Relaxed structures: amorphous Zn78Ga12Al10 oxide

A learned potential made each cell by melting and quenching, and DFT then relaxed it at 0 K.

A cell of the glass, with its volume free (Al5Ga5O52Zn37), relaxed in r2SCAN+rVV10:
99
Lattice="10.6094 0 0 0 10.6094 0 0 0 10.6094" pbc="T T T"
O 10.202 1.456 -0.001
O 2.29 0.765 0.091
O 2.658 3.363 0.097
Zn 5.822 0.206 0.294
O 7.82 7.046 0.263
Zn 9.845 7.063 0.322
O 10.141 9.033 0.44
Zn 1.37 9.739 0.535
Zn 3.74 8.243 0.604
O 0.072 5.311 0.68
Zn 2.166 5.043 0.883
O 5.427 9.015 0.995
Zn 2.589 2.065 1.584
O 8.787 2.889 1.7
Zn 6.591 7.488 1.698
Al 10.126 1.727 1.758
O 5.788 1.149 2.019
O 2.376 8.784 1.953
Zn 9.543 9.069 2.294
O 0.818 2.659 2.472
Zn 0.019 4.519 2.464
Zn 7.233 2.309 2.61
O 7.628 8.864 2.701
O 9.968 0.31 2.773
O 1.874 5.393 2.775
Zn 6.017 9.978 2.773
O 3.939 3.555 2.93
Zn 1.66 7.277 2.889
O 5.452 6.608 3.01
O 2.771 0.907 3.21
O 10.326 7.509 3.18
Ga 5.24 4.791 3.336
Zn 4.519 1.778 3.457
O 6.719 3.831 3.722
Zn 2.939 9.613 3.703
O 4.973 9.137 4.14
O 7.655 1.246 4.209
Zn 1.431 1.826 4.221
Zn 2.726 4.598 4.284
O 10.037 4.739 4.299
O 2.926 7.551 4.445
Ga 9.279 0.5 4.501
Zn 7.829 8.294 4.469
Al 4.677 7.276 4.552
Ga 9.993 6.569 4.731
Zn 8.1 4.534 4.761
O 4.5 5.344 5.07
O 8.109 6.541 5.132
O 4.822 1.214 5.245
O 9.047 9.487 5.317
O 10.55 1.49 5.453
Zn 6.654 1.921 5.637
O 1.875 3.446 5.607
O 1.955 9.955 5.596
Zn 5.594 9.941 5.814
Zn 10.466 3.475 5.994
Zn 1.917 8.02 6.027
O 5.546 7.678 6.133
Zn 3.354 0.553 6.246
O 0.266 7.061 6.227
O 8.644 3.724 6.424
Zn 5.113 4.437 6.724
O 6.896 0.231 6.934
Zn 0.723 0.28 6.867
Zn 7.19 6.75 6.894
O 6.15 2.773 7.242
Zn 8.452 9.814 7.15
Ga 2.341 3.294 7.433
O 4.332 9.91 7.497
O 2.863 7.212 7.582
O 2.306 1.399 7.72
Ga 4.492 8.094 7.659
O 6.596 5.214 7.823
Zn 10.072 7.879 7.772
Al 7.672 3.714 7.883
O 8.149 8.02 7.957
O 3.774 4.184 8.142
O 10.19 9.959 8.081
O 0.715 3.517 8.299
Al 6.541 1.165 8.418
O 7.865 2.208 8.89
Zn 3.345 0.143 9.103
O 5.348 7.479 9.145
O 8.691 4.555 9.235
O 0.402 6.912 9.158
Al 2.094 7.365 9.162
Zn 10.588 4.975 9.294
Zn 4.514 5.698 9.432
O 5.051 1.29 9.454
Zn 7.037 8.403 9.579
O 7.322 10.36 9.646
Zn 1.26 2.171 9.74
O 2.549 8.976 9.67
Zn 9.337 10.441 9.827
Zn 4.456 3.102 9.916
Zn 7.145 5.462 9.981
Zn 8.737 2.944 10.391
O 2.978 6.47 10.429
O 5.582 4.539 10.574

A cell of the glass, with its volume free (Al4Ga6O51Zn36), relaxed in r2SCAN+rVV10:
97
Lattice="10.6627 0 0 0 10.6627 0 0 0 10.6627" pbc="T T T"
Zn 4.617 3.567 0.023
O 7.343 0.757 0.086
Zn 7.543 4.569 0.235
Zn 6.611 7.113 0.155
Zn 5.821 10.163 0.305
O 9.889 0.841 0.546
O 5.72 5.164 0.67
Zn 1.463 7.36 0.966
O 9.583 8.932 0.981
Zn 8.645 2.194 1.141
Zn 9.192 7.056 1.093
O 1.898 9.265 1.407
Ga 0.641 4.307 1.471
O 3.437 7.103 1.491
Zn 3.463 0.963 1.59
O 4.701 2.5 1.614
O 0.11 6.097 1.832
Zn 0.225 10.155 1.756
O 4.785 10.243 1.89
O 7.913 3.747 2.022
O 2.411 4.382 1.954
O 7.421 6.88 1.974
Zn 3.527 8.795 2.509
O 10.56 3.057 2.644
Zn 6.461 5.163 2.579
Ga 3.597 3.259 2.831
Zn 3.02 5.957 2.992
O 10.638 0.334 3.44
O 2.688 1.723 3.41
O 4.507 4.682 3.62
Zn 5.646 10.51 3.57
Zn 8.974 3.644 3.702
Zn 7.576 7.701 3.714
Ga 0.855 1.891 3.788
Zn 0.044 6.574 3.819
O 7.303 9.642 4.025
Zn 9.223 10.04 4.158
O 1.899 6.641 4.298
O 9.476 8.019 4.278
O 4.187 9.223 4.264
O 6.715 5.994 4.484
O 9.766 5.17 4.823
O 7.803 3.206 5.15
Ga 5.212 5.181 5.241
O 5.504 0.835 5.348
Zn 3.669 0.149 5.506
O 0.689 2.691 5.456
Zn 4.895 8.26 5.743
Zn 8.034 5.051 5.758
O 1.744 0.113 5.991
Zn 7.005 10.283 5.973
Zn 0.341 4.523 6.145
Zn 9.878 8.227 6.134
Zn 6.417 2.401 6.161
Zn 2.335 6.603 6.167
O 9.07 10.205 6.163
O 4.385 6.485 6.286
O 5.232 3.94 6.605
O 1.053 7.992 6.748
Ga 1.356 1.704 6.849
O 3.66 9.239 6.999
O 1.991 4.928 7.111
O 6.359 8.811 7.055
Al 1.945 9.436 7.131
O 7.394 5.547 7.5
O 2.961 2.046 7.607
Ga 9.208 0.598 7.654
O 7.469 1.33 7.719
Zn 3.576 3.873 7.657
O 10.097 4.926 7.923
Zn 5.567 5.862 7.877
O 9.228 7.606 7.87
O 10.606 1.757 8.134
Al 8.806 6.002 8.404
Zn 7.712 8.721 8.404
Zn 4.858 8.779 8.439
O 1.379 9.82 8.742
Zn 0.157 8.284 8.865
Zn 9.777 3.396 8.953
O 9.186 9.991 8.97
Zn 3.804 1.234 9.106
Zn 1.452 5.187 9.052
O 5.353 2.384 9.315
O 5.215 7.085 9.315
Al 6.984 1.847 9.355
O 3.428 4.656 9.509
O 4.349 10.107 9.703
O 1.143 6.933 9.81
O 8.153 3.068 9.857
O 8.432 6.122 10.123
Zn 0.696 1.674 10.222
O 7.2 8.912 10.315
Zn 2.478 9.82 10.294
O 0.507 3.712 10.372
O 2.458 1.183 10.638
Zn 4.005 6.172 10.58
Al 8.674 10.111 10.659

A cell of the glass, with its volume free (Al5Ga5O51Zn36), relaxed in r2SCAN+rVV10:
97
Lattice="10.5979 0 0 0 10.5979 0 0 0 10.5979" pbc="T T T"
Al 8.172 5.791 0.187
Zn 2.479 0.916 0.486
O 8.762 4.145 0.577
Zn 6.882 3.427 0.688
O 9.089 7.215 0.696
O 8.06 1.258 0.797
Zn 5.033 6.433 0.836
O 0.904 4.816 1.147
O 5.427 8.347 1.06
O 10.12 9.527 1.124
O 2.701 9.705 1.084
O 6.74 5.599 1.236
Zn 9.971 0.868 1.313
Zn 1.638 3.179 1.612
Zn 1.604 6.508 1.768
O 2.933 1.923 2.097
O 3.512 6.625 2.053
Zn 9.809 4.209 2.218
Al 9.641 8.167 2.168
Zn 3.811 8.634 2.255
Ga 7.17 1.193 2.44
O 10.563 2.405 2.381
O 6.258 2.804 2.371
Zn 6.608 8.675 2.531
O 5.903 10.485 2.588
O 0.419 7.426 2.968
Zn 4.489 2.814 3.093
Zn 7.248 5.91 3.124
O 8.327 8.421 3.282
Zn 2.454 0.547 3.564
O 8.921 5.215 3.555
O 8.467 0.865 3.679
Zn 4.093 6.059 3.834
O 5.881 7.044 3.836
O 3.481 9.433 3.934
Zn 10.09 1.791 4.156
O 4.518 4.286 4.387
Zn 5.111 10.528 4.355
O 0.789 0.317 4.456
O 3.983 1.527 4.494
Zn 0.554 6.528 4.576
Zn 8.284 9.869 4.703
O 2.524 6.419 5.05
Zn 9.019 4.638 5.381
Zn 6.292 7.821 5.531
Zn 3.124 8.332 5.457
O 6.485 9.845 5.497
O 9.98 3.016 5.57
Zn 5.739 4.078 5.798
Al 0.508 10.24 6.017
O 10.356 6 6.187
O 9.506 9.519 6.223
Ga 3.853 1.949 6.262
O 7.466 4.506 6.55
Zn 2.966 5.106 6.477
O 4.657 8.074 6.628
O 1.655 9.01 6.613
O 3.755 0.201 6.871
Zn 0.662 2.887 6.862
O 2.613 3.186 6.914
O 5.554 2.342 6.965
O 7.421 7.7 7.103
Zn 0.979 7.299 7.244
Zn 5.479 9.842 7.17
O 0.884 0.859 7.293
O 4.854 5.114 7.291
Al 8.822 8.603 7.58
Zn 7.377 3.011 7.813
Zn 6.687 6.056 7.823
Zn 9.671 5.524 7.997
O 2.313 6.204 8.039
Ga 2.423 10.324 8.071
Zn 3.992 7.195 8.194
O 10.001 7.515 8.403
O 0.355 4.086 8.615
O 8.701 1.943 8.677
Zn 4.993 1.667 8.828
Zn 10.29 0.621 8.859
O 8.869 9.658 9.047
O 5.969 10.554 8.968
Zn 2.04 2.812 9.054
Ga 4.681 4.562 9.093
O 8.076 5.547 9.067
O 3.489 8.906 9.142
O 3.149 1.179 9.273
O 1.021 9.711 9.337
O 5.98 3.253 9.532
O 5.176 6.316 9.52
Zn 7.689 0.511 9.684
Zn 1.59 5.449 9.764
Zn 9.753 3.138 9.893
O 3.12 4.148 9.958
Ga 10.087 8.455 10.09
Zn 5.117 9.381 10.171
O 0.612 1.765 10.344
Al 2.164 8.796 10.316
O 1.257 7.333 10.555

A cell of the glass, with its volume free (Al4Ga6O51Zn36), relaxed in r2SCAN+rVV10:
97
Lattice="10.4843 0 0 0 10.4843 0 0 0 10.4843" pbc="T T T"
O 4.485 7.053 0.068
O 2.043 5.135 0.231
O 9.813 2.157 0.273
O 5.505 0.073 0.408
Zn 0.878 8.952 0.505
Zn 8.608 8.212 0.601
Zn 1.276 1.661 0.881
Zn 0.135 5.58 1.078
Zn 4.275 1.525 1.212
O 8.558 10.216 1.176
O 6.848 7.794 1.328
O 10.284 7.572 1.365
O 4.428 3.567 1.485
Al 6.028 4.267 1.569
Al 2.846 4.329 1.659
Zn 6.642 9.775 1.733
O 1.109 10.361 1.839
Zn 9.015 3.054 1.855
Zn 4.486 6.859 1.978
O 1.852 2.996 2.162
O 7.124 3.075 2.257
Zn 9.839 0.161 2.651
O 9.916 4.641 2.664
O 5.905 5.629 2.731
O 2.911 5.728 2.72
O 4.72 0.948 2.995
Zn 2.287 9.423 3.038
Zn 7.079 7.234 3.177
Zn 10.146 7.75 3.29
O 3.89 8.204 3.271
O 9.721 1.914 3.42
Zn 6.243 2.042 3.617
Zn 0.687 3.411 3.646
O 6.657 9.213 3.637
Zn 8.646 4.982 4.099
O 1.352 7.965 4.111
Zn 4.736 9.763 4.1
Zn 3.302 1.801 4.23
O 8.687 6.951 4.235
O 9.515 9.594 4.242
Ga 2.811 6.835 4.262
Zn 5.37 4.731 4.431
O 2.547 0.032 4.632
O 4.953 2.873 4.925
Ga 7.751 9.926 4.92
O 1.9 2.883 5.045
O 7.562 1.332 5.099
Al 9.249 1.974 5.134
O 7.084 4.899 5.226
O 9.567 3.687 5.347
O 3.973 5.744 5.289
Zn 0.865 9.893 5.329
O 5.245 10.453 5.848
O 1.322 5.657 5.875
Zn 2.888 4.279 5.992
Zn 9.335 7.696 5.973
O 10.233 1.042 6.287
Zn 5.774 1.81 6.343
O 3.306 8.052 6.448
O 7.987 9.089 6.548
Ga 10.435 4.69 6.604
Zn 1.434 1.969 6.801
O 0.288 8.782 6.827
Ga 3.978 9.69 6.923
Ga 7.46 5.194 6.972
Zn 4.455 6.553 7.048
O 9.172 6.035 7.066
Zn 1.635 7.138 7.1
O 2.577 0.243 7.598
O 2.925 3.11 7.558
Zn 9.366 10.228 7.582
O 6.229 6.388 7.713
O 7.782 3.668 7.94
Zn 6.818 8.296 7.856
O 0.378 3.605 8.028
O 5.455 1.944 8.267
O 3.107 5.866 8.254
O 5.21 9.302 8.38
Zn 1.444 9.368 8.469
Zn 3.54 1.659 8.663
O 8.137 0.671 8.851
Zn 2.061 4.269 8.865
Zn 9.569 6.581 9.002
O 0.91 7.181 8.967
Zn 6.294 0.371 9.098
Zn 6.242 3.469 9.064
Zn 9.3 3.521 9.226
O 7.992 7.73 9.322
O 10.462 10.073 9.545
Ga 2.676 6.788 9.81
Zn 6.443 6.613 10.074
O 2.57 8.711 10.076
Al 9.19 0.577 10.229
O 9.35 5.131 10.236
Zn 4.444 9.058 10.242
O 2.898 1.534 10.399
O 6.403 4.715 10.421

A cell of the glass, with its volume free (Al5Ga5O51Zn36), relaxed in r2SCAN+rVV10:
97
Lattice="10.5563 0 0 0 10.5563 0 0 0 10.5563" pbc="T T T"
O 3.582 6.002 0.11
Zn 8.9 2.042 0.591
Zn 4.399 7.719 0.612
O 9.852 0.483 0.844
Zn 2.673 2.116 0.757
Zn 5.557 1.559 0.892
Zn 1.98 5.434 1.033
O 6.291 7.508 1.078
O 9.444 3.832 1.208
Zn 7.257 9.203 1.344
O 1.662 3.515 1.411
Zn 7.403 4.227 1.676
Zn 9.431 7.115 1.707
Zn 1.58 8.541 1.651
O 7.303 2.196 1.793
O 4.164 2.251 1.982
O 3.435 8.428 2.142
O 5.998 10.457 2.146
O 0.761 6.755 2.174
Al 0.205 3.312 2.288
O 8.881 8.871 2.355
Ga 9.779 10.537 2.61
O 8.257 5.891 2.727
O 5.845 4.74 2.816
Zn 6.398 6.609 2.761
Zn 4.025 3.944 2.894
O 10.448 1.792 3.122
O 2.835 5.427 3.103
Zn 4.564 9.639 3.132
O 0.849 9.692 3.09
Ga 6.89 1.124 3.242
Zn 3.651 7.108 3.638
O 0.198 4.451 3.662
Al 1.235 5.947 3.733
Al 9.179 5.242 4.04
O 5.432 7.863 3.994
O 8.431 0.459 4.071
Zn 1.626 0.35 4.34
Zn 0.216 8.343 4.399
O 3.691 0.005 4.546
O 5.999 1.892 4.623
Zn 9.341 2.162 4.652
Zn 6.222 4.172 4.672
O 1.978 7.293 4.729
O 8.258 3.968 4.846
O 10.091 6.536 4.827
O 4.287 3.749 5.036
Ga 4.016 1.884 5.091
O 2.137 1.981 5.077
Ga 6.198 7.646 5.675
O 0.014 9.827 5.661
Zn 8.536 9.919 5.767
O 5.932 5.811 5.938
O 7.961 8.094 5.897
Zn 1.218 3.256 6.038
O 10.019 2.475 6.437
Zn 3.9 9.986 6.429
Zn 6.424 1.685 6.521
Zn 3.993 4.842 6.601
Zn 1.815 6.797 6.6
Zn 9.283 6.931 6.691
Zn 8.786 3.878 6.831
O 1.846 4.814 6.757
O 4.524 1.292 6.865
O 5.363 8.775 6.908
O 7.738 0.465 7.197
Al 0.669 9.45 7.257
O 6.878 3.372 7.472
O 0.314 7.707 7.544
O 2.385 9.533 7.466
Zn 6.785 5.399 7.619
O 3.448 6.564 7.613
O 8.766 5.469 7.842
Zn 9.427 1.37 7.955
Ga 4.629 7.758 8.303
O 10.387 10.409 8.416
O 4.112 3.963 8.511
Zn 4.076 2.02 8.601
Zn 2.479 5.04 8.754
Zn 6.777 10.314 8.776
O 5.995 6.596 8.884
Al 7.04 2.934 9.18
O 8.799 2.69 9.286
O 6.048 1.486 9.54
Zn 0.369 7.166 9.475
Zn 2.565 9.823 9.453
O 4.355 8.961 9.644
O 2.918 1.117 9.798
O 0.93 5.338 9.786
Zn 9.597 4.733 9.921
Zn 5.047 5.044 9.985
Zn 7.422 7.27 9.982
O 7.822 9.265 9.954
Zn 9.803 9.667 10.09
O 6.711 4.198 10.338
O 9.189 6.68 10.381
O 1.086 8.766 10.355

A cell of the glass, with its volume free (Al4Ga6O51Zn36), relaxed in r2SCAN+rVV10:
97
Lattice="10.5089 0 0 0 10.5089 0 0 0 10.5089" pbc="T T T"
O 1.494 0.478 0.046
O 4.317 2.032 0.22
O 2.846 4.487 0.155
Zn 5.223 8.911 0.414
O 10.459 3.219 0.493
Zn 7.83 7.024 0.543
O 9.118 0.721 0.629
Al 0.091 10.153 0.585
O 7.605 2.958 0.987
O 1.368 7.273 1.014
Zn 3.036 0.888 1.141
O 9.35 6.134 1.128
Zn 5.635 3.01 1.337
O 6.68 8.148 1.487
O 3.905 9.679 1.58
Zn 8.523 4.512 1.907
Zn 3.245 4.719 2.131
O 3.925 6.511 2.103
Zn 2.701 8.033 2.205
O 0.256 9.537 2.188
Zn 0.695 2.873 2.313
Zn 10.38 7.453 2.328
Zn 8.306 1.511 2.409
Zn 5.689 6.826 2.691
O 1.967 1.337 2.842
O 4.507 3.316 2.908
O 9.357 3.001 3.041
O 7.076 5.393 3.047
O 7.011 0.418 3.115
Zn 7.366 9.073 3.119
O 1.906 3.993 3.364
Al 1.224 10.312 3.424
Zn 4.34 9.869 3.458
O 8.724 7.912 3.746
O 0.834 7.047 3.938
O 2.503 9.167 3.873
O 5.641 8.493 4.002
Zn 5.692 4.326 4.107
Ga 3.042 2.499 4.221
Zn 8.392 6.132 4.297
Zn 0.88 5.196 4.509
O 4.197 0.892 4.673
Zn 6.234 1.092 4.694
O 0.023 10.386 4.701
Zn 8.634 3.301 4.817
Zn 10.104 8.446 4.943
O 6.719 2.965 5.073
O 5.115 5.886 5.108
O 9.534 5.004 5.295
Zn 2.21 7.777 5.29
O 1.572 2.246 5.487
Ga 5.43 7.6 5.587
O 3.855 3.417 5.756
Ga 0.275 1.095 6.046
O 2.033 5.805 6.068
O 9.267 2.163 6.263
Zn 3.875 5.291 6.438
O 3.908 8.364 6.382
Zn 4.128 10.477 6.39
O 0.574 8.072 6.533
O 6.192 0.514 6.611
Zn 5.499 2.814 6.6
O 6.919 7.675 6.697
Zn 2.079 3.431 6.907
Zn 8.01 1.202 7.375
Zn 9.348 3.858 7.394
Ga 0.777 6.333 7.413
O 7.579 4.694 7.529
O 0.635 0.334 7.647
Zn 6.644 9.344 7.651
Ga 7.871 6.475 7.79
O 0.593 4.446 7.929
O 8.472 9.937 7.925
Zn 10.249 9.133 7.964
O 3.624 10.342 8.248
O 4.242 5.084 8.304
O 9.607 6.76 8.301
Zn 3.204 8.399 8.315
O 5.379 2.622 8.46
O 2.612 2.766 8.664
Zn 2.038 0.905 8.767
O 1.761 7.151 8.788
O 8.466 2.497 8.869
Zn 6.901 3.71 9.09
Zn 5.02 0.872 9.246
O 6.954 6.838 9.368
Al 4.053 3.552 9.501
Ga 5.277 6.087 9.457
O 6.239 9.918 9.564
Zn 1.23 3.8 9.716
O 4.256 7.573 9.829
Zn 8.128 9.94 9.891
Zn 0.036 7.085 10.079
O 9.846 8.942 10.052
O 5.572 4.477 10.399
Zn 2.709 6.421 10.428
Al 9.007 2.378 10.507
